Relaxed surfaces of ErPd3Ge2 (C2/m)

Miller indices refer to the conventional cell with roughly a = 16.8 Å, b = 4.0 Å, c = 10.0 Å, beta = 108.4°. A slab's termination, or an adsorbate's site, needn't be the most stable one. Unless it was free, the lattice is the bulk crystal's, which may come from another functional.

A (11-3) slab (9 Er, 18 Ge and 27 Pd atoms), relaxed in RPBE:
54
Lattice="8.6914 0 0 2.784 14.6393 0 0 0 21.8475" pbc="T T F"
Ge 2.385 10.223 7.438
Ge 1.88 4.434 7.77
Ge 6.098 5.508 7.852
Pd 6.787 0.107 8.225
Pd 9.136 11.718 8.186
Pd 3.216 12.461 8.26
Pd 2.411 2.063 8.377
Pd 8.565 5.896 8.443
Er 3.314 7.108 8.418
Pd 4.664 10.064 8.363
Pd 6.482 7.836 8.51
Pd 9.317 8.829 8.453
Er 7.834 2.996 8.584
Ge 0.747 0.279 8.675
Ge 4.872 1.636 8.834
Ge 7.189 10.354 8.801
Pd 4.261 4.203 8.871
Er 6.188 13.288 8.908
Ge 10.127 13.148 10.017
Pd 1.694 4.756 10.362
Ge 9.617 7.275 10.421
Ge 5.012 8.575 10.406
Er 2.396 10.256 10.619
Pd 5.357 0.1 10.842
Pd 8.096 0.944 10.843
Pd 5.925 2.981 10.89
Er 6.804 5.961 10.924
Pd 3.85 13.281 10.924
Pd 7.683 8.941 10.958
Pd 5.512 10.978 11.005
Pd 8.251 11.822 11.006
Er 2.521 1.666 11.229
Ge 8.597 3.347 11.441
Ge 3.991 4.648 11.427
Pd 3.223 7.166 11.485
Ge 6.265 13.414 11.831
Er 10.205 13.274 12.94
Ge 6.419 1.569 13.046
Pd 9.347 7.719 12.977
Ge 8.737 10.286 13.014
Ge 4.17 11.643 13.172
Pd 7.126 4.086 13.337
Er 5.774 8.927 13.263
Pd 4.292 3.093 13.394
Er 1.603 4.814 13.429
Pd 5.044 6.026 13.404
Pd 8.944 1.858 13.485
Pd 2.506 9.859 13.471
Pd 6.822 11.816 13.623
Pd 4.485 14.1 13.588
Pd 4.472 0.204 13.662
Ge 7.51 6.414 13.995
Ge 3.036 7.488 14.077
Ge 2.532 1.699 14.41

A (11-3) slab with O added as an adsorbate (9 Er, 18 Ge, 1 O and 27 Pd atoms), relaxed in RPBE with the first 28 atoms held:
55
Lattice="8.6914 0 0 2.784 14.6393 0 0 0 21.8475" pbc="T T F"
Ge 2.385 10.223 6.188
Ge 1.88 4.434 6.52
Ge 6.098 5.508 6.602
Pd 9.136 11.718 6.936
Pd 6.787 0.107 6.975
Pd 3.216 12.461 7.01
Pd 2.411 2.063 7.127
Pd 4.664 10.064 7.113
Pd 8.565 5.896 7.193
Er 3.314 7.108 7.168
Pd 9.317 8.829 7.203
Er 7.834 2.996 7.334
Pd 6.482 7.836 7.26
Ge 0.747 0.279 7.425
Ge 4.872 1.636 7.584
Pd 4.261 4.203 7.621
Ge 7.189 10.354 7.551
Er 6.188 13.288 7.658
Ge 10.127 13.148 8.767
Pd 1.694 4.756 9.112
Ge 9.617 7.275 9.171
Ge 5.012 8.575 9.156
Er 2.396 10.256 9.369
Pd 5.357 0.1 9.592
Pd 8.096 0.944 9.593
Pd 5.925 2.981 9.64
Er 6.804 5.961 9.674
Pd 3.85 13.281 9.674
Pd 7.649 8.953 9.688
Pd 5.512 10.985 9.742
Pd 8.261 11.818 9.761
Er 2.513 1.654 9.98
Ge 8.628 3.345 10.214
Ge 3.969 4.638 10.173
Pd 3.215 7.153 10.286
Ge 6.265 13.409 10.57
Pd 9.318 7.771 11.647
Er 10.236 13.249 11.698
Ge 6.458 1.556 11.781
Ge 8.75 10.291 11.765
Ge 4.187 11.637 11.928
Er 5.85 8.974 12.015
Pd 4.335 3.056 12.113
Pd 7.19 4.101 12.095
Pd 5.14 6.039 12.072
Pd 8.961 1.832 12.25
Pd 2.49 9.877 12.276
Pd 4.505 14.087 12.344
Pd 4.51 0.183 12.404
Er 1.685 4.818 12.428
Pd 6.855 11.83 12.376
Ge 7.544 6.463 12.737
Ge 3.143 7.53 12.86
Ge 2.572 1.669 13.144
O 2.548 6.091 13.813

A (11-3) slab with O added as an adsorbate (9 Er, 18 Ge, 1 O and 27 Pd atoms), relaxed in RPBE with the first 28 atoms held:
55
Lattice="8.6914 0 0 2.784 14.6393 0 0 0 21.8475" pbc="T T F"
Ge 2.385 10.223 6.188
Ge 1.88 4.434 6.52
Ge 6.098 5.508 6.602
Pd 9.136 11.718 6.936
Pd 6.787 0.107 6.975
Pd 3.216 12.461 7.01
Pd 2.411 2.063 7.127
Pd 4.664 10.064 7.113
Pd 8.565 5.896 7.193
Er 3.314 7.108 7.168
Pd 9.317 8.829 7.203
Er 7.834 2.996 7.334
Pd 6.482 7.836 7.26
Ge 0.747 0.279 7.425
Ge 4.872 1.636 7.584
Pd 4.261 4.203 7.621
Ge 7.189 10.354 7.551
Er 6.188 13.288 7.658
Ge 10.127 13.148 8.767
Pd 1.694 4.756 9.112
Ge 9.617 7.275 9.171
Ge 5.012 8.575 9.156
Er 2.396 10.256 9.369
Pd 5.357 0.1 9.592
Pd 8.096 0.944 9.593
Pd 5.925 2.981 9.64
Er 6.804 5.961 9.674
Pd 3.85 13.281 9.674
Pd 7.662 8.918 9.716
Pd 8.249 11.808 9.735
Pd 5.506 10.963 9.756
Er 2.515 1.655 9.983
Ge 8.589 3.348 10.171
Ge 3.972 4.614 10.163
Pd 3.243 7.172 10.267
Ge 6.267 13.418 10.569
Pd 9.406 7.729 11.714
Ge 8.683 10.265 11.742
Er 10.15 13.207 11.694
Ge 6.45 1.555 11.8
Ge 4.151 11.735 11.835
Pd 4.336 3.077 12.147
Pd 7.184 4.08 12.1
Pd 5.089 5.917 12.082
Pd 8.978 1.874 12.224
Er 1.578 4.735 12.203
Er 5.622 8.953 12.189
Pd 2.404 10.02 12.254
Pd 4.499 14.15 12.327
Pd 4.491 0.2 12.414
Pd 6.835 11.838 12.364
Ge 7.529 6.458 12.699
Ge 3.032 7.199 12.908
Ge 2.566 1.725 13.171
O 3.973 8.686 13.475

A (11-3) slab with CO added as an adsorbate (1 C, 9 Er, 18 Ge, 1 O and 27 Pd atoms), relaxed in RPBE with the first 28 atoms held:
56
Lattice="8.6914 0 0 2.784 14.6393 0 0 0 21.8475" pbc="T T F"
Ge 2.385 10.223 6.188
Ge 1.88 4.434 6.52
Ge 6.098 5.508 6.602
Pd 9.136 11.718 6.936
Pd 6.787 0.107 6.975
Pd 3.216 12.461 7.01
Pd 2.411 2.063 7.127
Pd 4.664 10.064 7.113
Pd 8.565 5.896 7.193
Er 3.314 7.108 7.168
Pd 9.317 8.829 7.203
Er 7.834 2.996 7.334
Pd 6.482 7.836 7.26
Ge 0.747 0.279 7.425
Ge 4.872 1.636 7.584
Pd 4.261 4.203 7.621
Ge 7.189 10.354 7.551
Er 6.188 13.288 7.658
Ge 10.127 13.148 8.767
Pd 1.694 4.756 9.112
Ge 9.617 7.275 9.171
Ge 5.012 8.575 9.156
Er 2.396 10.256 9.369
Pd 5.357 0.1 9.592
Pd 8.096 0.944 9.593
Pd 5.925 2.981 9.64
Er 6.804 5.961 9.674
Pd 3.85 13.281 9.674
Pd 7.672 8.927 9.705
Pd 8.248 11.823 9.729
Pd 5.55 10.983 9.816
Er 2.498 1.678 9.968
Ge 8.589 3.355 10.188
Ge 3.987 4.617 10.206
Pd 3.235 7.143 10.227
Ge 6.247 13.447 10.553
Pd 9.346 7.699 11.725
Ge 8.76 10.251 11.722
Er 10.221 13.24 11.699
Ge 6.437 1.54 11.794
Er 5.785 8.893 12.026
Ge 4.203 11.623 11.956
Pd 4.31 2.973 12.115
Pd 7.122 4.069 12.083
Pd 8.95 1.86 12.226
Er 1.598 4.8 12.182
Pd 5.046 6.011 12.153
Pd 2.517 9.845 12.207
Pd 4.475 14.106 12.308
Pd 6.961 11.891 12.434
Pd 4.563 0.061 12.594
Ge 7.518 6.388 12.759
Ge 3.036 7.476 12.818
Ge 2.526 1.68 13.154
C 7.782 13.118 13.87
O 8.147 13.028 14.987

A (11-3) slab with CO added as an adsorbate (1 C, 9 Er, 18 Ge, 1 O and 27 Pd atoms), relaxed in RPBE with the first 28 atoms held:
56
Lattice="8.6914 0 0 2.784 14.6393 0 0 0 21.8475" pbc="T T F"
Ge 2.385 10.223 6.188
Ge 1.88 4.434 6.52
Ge 6.098 5.508 6.602
Pd 9.136 11.718 6.936
Pd 6.787 0.107 6.975
Pd 3.216 12.461 7.01
Pd 2.411 2.063 7.127
Pd 4.664 10.064 7.113
Pd 8.565 5.896 7.193
Er 3.314 7.108 7.168
Pd 9.317 8.829 7.203
Er 7.834 2.996 7.334
Pd 6.482 7.836 7.26
Ge 0.747 0.279 7.425
Ge 4.872 1.636 7.584
Pd 4.261 4.203 7.621
Ge 7.189 10.354 7.551
Er 6.188 13.288 7.658
Ge 10.127 13.148 8.767
Pd 1.694 4.756 9.112
Ge 9.617 7.275 9.171
Ge 5.012 8.575 9.156
Er 2.396 10.256 9.369
Pd 5.357 0.1 9.592
Pd 8.096 0.944 9.593
Pd 5.925 2.981 9.64
Er 6.804 5.961 9.674
Pd 3.85 13.281 9.674
Pd 7.669 8.919 9.718
Pd 5.54 10.96 9.831
Pd 8.247 11.833 9.805
Er 2.52 1.658 9.986
Ge 8.597 3.345 10.188
Ge 3.981 4.65 10.173
Pd 3.217 7.194 10.255
Ge 6.269 13.401 10.598
Pd 9.341 7.695 11.74
Ge 8.846 10.238 11.651
Er 10.219 13.319 11.68
Ge 6.419 1.578 11.798
Ge 4.102 11.66 11.873
Er 5.685 8.859 12.028
Pd 4.284 3.075 12.138
Pd 7.126 4.083 12.087
Pd 5.027 5.992 12.149
Pd 8.939 1.863 12.238
Er 1.602 4.778 12.19
Pd 2.549 9.794 12.235
Pd 4.462 14.112 12.323
Pd 4.464 0.206 12.396
Pd 6.842 11.695 12.462
Ge 7.492 6.411 12.748
Ge 3.001 7.418 12.876
Ge 2.525 1.691 13.171
C 7.007 11.304 14.332
O 7.107 11.159 15.475

A (11-3) slab with CO added as an adsorbate (1 C, 9 Er, 18 Ge, 1 O and 27 Pd atoms), relaxed in RPBE with the first 28 atoms held:
56
Lattice="8.6914 0 0 2.784 14.6393 0 0 0 21.8475" pbc="T T F"
Ge 2.385 10.223 6.188
Ge 1.88 4.434 6.52
Ge 6.098 5.508 6.602
Pd 9.136 11.718 6.936
Pd 6.787 0.107 6.975
Pd 3.216 12.461 7.01
Pd 2.411 2.063 7.127
Pd 4.664 10.064 7.113
Pd 8.565 5.896 7.193
Er 3.314 7.108 7.168
Pd 9.317 8.829 7.203
Er 7.834 2.996 7.334
Pd 6.482 7.836 7.26
Ge 0.747 0.279 7.425
Ge 4.872 1.636 7.584
Pd 4.261 4.203 7.621
Ge 7.189 10.354 7.551
Er 6.188 13.288 7.658
Ge 10.127 13.148 8.767
Pd 1.694 4.756 9.112
Ge 9.617 7.275 9.171
Ge 5.012 8.575 9.156
Er 2.396 10.256 9.369
Pd 5.357 0.1 9.592
Pd 8.096 0.944 9.593
Pd 5.925 2.981 9.64
Er 6.804 5.961 9.674
Pd 3.85 13.281 9.674
Pd 7.667 8.918 9.696
Pd 8.257 11.823 9.739
Pd 5.552 10.982 9.812
Er 2.49 1.676 9.975
Ge 8.589 3.355 10.193
Ge 3.985 4.616 10.203
Pd 3.235 7.146 10.231
Ge 6.246 13.441 10.544
Pd 9.337 7.678 11.718
Ge 8.734 10.225 11.706
Ge 6.425 1.55 11.774
Er 10.307 13.292 11.763
Er 5.768 8.878 12.029
Ge 4.199 11.599 11.952
Pd 4.293 2.969 12.115
Pd 7.12 4.063 12.086
Pd 8.942 1.843 12.23
Er 1.6 4.794 12.188
Pd 5.039 6 12.153
Pd 2.499 9.827 12.191
Pd 4.5 14.099 12.311
Pd 6.92 11.853 12.428
Pd 4.577 0.05 12.573
Ge 7.508 6.379 12.766
Ge 3.026 7.465 12.824
Ge 2.515 1.674 13.165
C 8.164 13.045 13.51
O 9.223 12.921 14.08

A (11-3) slab (15 Er, 30 Ge and 45 Pd atoms), relaxed in r2SCAN:
90
Lattice="8.5457 0 0 2.7504 14.3999 0 0 0 26.7849" pbc="T T F"
Ge 2.329 10.059 7.471
Ge 1.803 4.358 7.904
Ge 5.98 5.424 7.945
Pd 6.674 0.062 8.248
Pd 2.384 1.984 8.224
Pd 8.997 11.559 8.238
Pd 3.163 12.237 8.261
Er 3.296 7.033 8.446
Pd 9.103 8.725 8.411
Pd 4.543 9.86 8.425
Ge 0.717 0.265 8.545
Er 7.698 2.948 8.546
Pd 8.405 5.848 8.452
Pd 6.351 7.712 8.579
Ge 4.799 1.63 8.703
Ge 7.036 10.206 8.714
Pd 4.13 4.12 8.832
Er 6.063 13.054 8.765
Ge 9.999 12.965 10.086
Ge 9.482 7.253 10.344
Pd 1.639 4.817 10.419
Ge 4.978 8.417 10.5
Er 2.347 10.079 10.57
Pd 5.244 0.168 10.705
Pd 8.007 0.959 10.712
Pd 5.853 3.024 10.753
Pd 3.834 13.102 10.812
Pd 7.576 8.844 10.896
Pd 5.478 10.793 10.924
Pd 8.117 11.692 10.941
Er 2.457 1.671 11.001
Er 6.849 5.897 10.975
Ge 3.907 4.597 11.331
Ge 8.525 3.304 11.419
Pd 3.154 7.102 11.462
Ge 6.177 13.244 11.626
Ge 6.298 1.475 12.669
Ge 8.585 10.14 12.813
Ge 3.973 11.355 12.802
Pd 9.228 7.668 12.895
Er 9.966 12.983 13.137
Pd 4.295 3.051 13.249
Pd 7.025 3.919 13.277
Pd 4.921 5.94 13.279
Pd 8.656 1.603 13.392
Er 5.758 8.803 13.392
Pd 4.472 0.156 13.536
Pd 6.595 11.667 13.506
Pd 4.492 13.688 13.508
Er 1.551 4.624 13.647
Pd 2.289 9.939 13.89
Ge 7.543 6.251 13.983
Ge 2.931 7.466 13.971
Ge 2.468 1.732 14.116
Ge 5.339 4.363 15.159
Pd 8.363 10.504 15.323
Ge 2.992 14.302 15.366
Ge 7.61 13.01 15.454
Er 6.309 1.536 15.784
Pd 3.4 5.914 15.844
Er 4.667 11.709 15.809
Pd 6.038 6.813 15.861
Pd 3.94 8.763 15.889
Pd 2.913 0.182 16.032
Pd 7.683 4.504 15.972
Pd 0.76 2.248 16.073
Pd 3.522 3.039 16.08
Er 9.169 7.528 16.215
Ge 6.539 9.189 16.285
Ge 2.034 10.354 16.441
Pd 9.878 12.789 16.366
Ge 1.518 4.641 16.698
Er 5.454 4.553 18.02
Pd 7.387 13.487 17.953
Ge 3.968 1.577 18.082
Ge 4.48 7.401 18.071
Er 1.068 0.259 18.239
Ge 8.05 2.941 18.24
Pd 5.166 9.894 18.206
Er 8.22 10.574 18.338
Pd 3.111 11.759 18.333
Pd 6.974 7.747 18.36
Pd 2.413 8.881 18.374
Pd 2.092 3.145 18.537
Pd 8.354 5.37 18.523
Pd 2.52 6.047 18.547
Pd 6.382 1.223 18.561
Ge 5.537 12.182 18.84
Ge 9.713 13.249 18.881
Ge 9.188 7.547 19.314

A (100) slab (6 Er, 12 Ge and 18 Pd atoms), relaxed in r2SCAN with the first 13 atoms held:
36
Lattice="3.985 0 0 0 9.9006 0 0 0 29.8839" pbc="T T F"
Pd 1.992 1.301 11.852
Ge 1.992 7.544 13.036
Pd 0 3.042 13.067
Er 0 0 13.693
Pd 1.992 4.95 13.693
Ge 1.992 2.357 14.35
Pd 0 6.859 14.318
Pd 1.992 8.6 15.534
Ge 1.992 6.11 15.857
Er 0 3.817 16.119
Pd 1.992 1.311 16.559
Ge 0 9.62 16.813
Pd 0 7.168 17.145
Ge 0 3.366 7.82
Pd 0 5.909 8.106
Er 1.992 1.198 8.64
Ge 1.992 7.188 8.642
Pd 0 8.662 8.789
Pd 1.992 4.289 8.996
Pd 0 2.787 10.274
Ge 0 0.289 10.685
Pd 1.992 8.537 10.825
Er 0 6.141 11.116
Ge 1.992 3.851 11.461
Pd 1.992 5.355 18.14
Ge 1.992 2.874 18.394
Pd 0 1.207 18.799
Er 1.992 8.807 19.246
Ge 0 6.395 19.42
Pd 0 3.915 19.596
Pd 1.992 5.623 20.953
Ge 0 0.446 21.212
Er 1.992 2.6 21.351
Pd 0 7.51 21.551
Pd 1.992 9.256 21.953
Ge 0 4.875 22.129

A (201) slab (12 Er, 24 Ge and 36 Pd atoms), relaxed in r2SCAN:
72
Lattice="7.9699 0 0 -1.9925 14.7815 0 0 0 25.8809" pbc="T T F"
Er 3.98 8.18 8.034
Er -0.002 3.93 8.123
Er 3.985 3.956 8.126
Ge 1.962 6.108 8.219
Ge 6.006 6.103 8.226
Pd 0.004 0.513 8.495
Pd 3.98 0.496 8.493
Ge 1.999 1.903 8.624
Ge 5.969 1.901 8.612
Pd 5.965 11.071 9.749
Pd 2.005 11.067 9.758
Pd 0 6.144 9.851
Pd 3.983 6.117 9.948
Pd 1.996 8.267 9.915
Pd 5.97 8.269 9.915
Pd 1.981 4.139 10.234
Pd 5.989 4.139 10.24
Ge 1.984 13.477 10.199
Ge 5.986 13.484 10.187
Ge -0.001 9.781 10.298
Ge 3.985 9.872 10.485
Pd 1.996 0.226 10.589
Pd 5.974 0.228 10.575
Pd 0.004 2.274 10.73
Pd 3.981 2.303 10.712
Pd -0.004 12.287 11.325
Pd 3.989 12.335 11.344
Ge 1.961 6.297 11.481
Ge 6.007 6.297 11.476
Pd -0.002 7.98 12.048
Ge 1.997 2.36 12.126
Ge 5.973 2.36 12.111
Pd 3.985 7.967 12.066
Er 1.973 10.271 12.813
Er 6.001 10.256 12.794
Er 3.99 0.014 12.94
Er 5.972 14.768 12.94
Er 0.019 4.51 13.068
Er 3.962 4.525 13.087
Pd 1.994 6.802 13.833
Pd 5.977 6.814 13.815
Ge -0.004 12.421 13.755
Ge 3.99 12.422 13.77
Ge 0.031 8.485 14.4
Ge 3.956 8.485 14.405
Pd 5.973 2.446 14.537
Pd 1.997 2.495 14.556
Pd 1.989 12.508 15.151
Pd 5.981 12.479 15.169
Pd -0.003 14.556 15.291
Pd 3.989 14.553 15.306
Ge 5.977 4.91 15.396
Ge 1.993 5.001 15.582
Pd 0.011 10.642 15.647
Pd 3.974 10.642 15.641
Ge 0.009 1.304 15.682
Ge 3.976 1.298 15.694
Pd 5.98 8.664 15.932
Pd -0.003 6.514 15.965
Pd 3.993 6.513 15.966
Pd 1.993 8.637 16.03
Pd -0.012 3.714 16.123
Pd 3.998 3.711 16.132
Ge -0.007 12.878 17.257
Ge 3.994 12.881 17.269
Pd 1.989 14.269 17.386
Pd 5.982 14.286 17.388
Ge 0.03 8.673 17.662
Ge 3.957 8.678 17.655
Er 5.982 6.601 17.847
Er 5.978 10.825 17.755
Er 1.995 10.852 17.757

A (101) slab (9 Er, 18 Ge and 27 Pd atoms), relaxed in r2SCAN with the first 18 atoms held:
54
Lattice="3.985 0 0 0 21.8421 0 0 0 25.3575" pbc="T T F"
Er 0 0 11.218
Pd 0 10.921 11.218
Ge 0 13.287 11.876
Pd 1.992 14.949 12.001
Pd 1.992 9.15 12.166
Pd 1.992 2.978 12.251
Er 0 17.451 12.301
Ge 1.992 5.438 12.438
Ge 1.992 19.739 12.468
Pd 0 7.068 12.584
Pd 1.992 0.432 13.431
Ge 0 9.604 13.547
Ge 0 2.062 13.577
Er 1.992 11.892 13.714
Pd 0 4.522 13.764
Pd 0 20.193 13.849
Pd 0 14.393 14.014
Ge 1.992 16.055 14.139
Pd 1.992 3.573 8.048
Ge 1.992 5.966 8.049
Er 1.992 14.221 8.028
Pd 0 7.266 8.421
Ge 0 12.127 8.598
Pd 0 1.63 8.716
Pd 0 17.419 8.932
Ge 0 19.907 8.93
Er 1.992 10.011 9.107
Pd 1.992 21.539 9.067
Pd 0 14.798 9.857
Ge 1.992 2.108 9.983
Ge 1.992 16.482 10.024
Er 0 4.523 10.094
Pd 1.992 18.997 10.144
Pd 1.992 12.678 10.271
Pd 1.992 6.889 10.392
Ge 0 8.5 10.551
Pd 1.992 18.446 14.738
Er 1.992 7.338 14.781
Pd 0 0.622 15.612
Er 1.992 3.053 15.591
Ge 1.992 20.912 15.594
Pd 0 16.7 15.69
Pd 0 10.451 15.792
Ge 0 13.133 16.183
Pd 1.992 14.677 16.182
Ge 0 5.082 16.293
Pd 0 7.871 16.861
Ge 1.992 9.464 16.948
Pd 1.992 11.944 16.931
Er 0 19.289 16.863
Ge 1.992 17.132 17.142
Pd 1.992 6.003 17.182
Pd 1.992 0.791 17.531
Ge 0 2.155 17.608
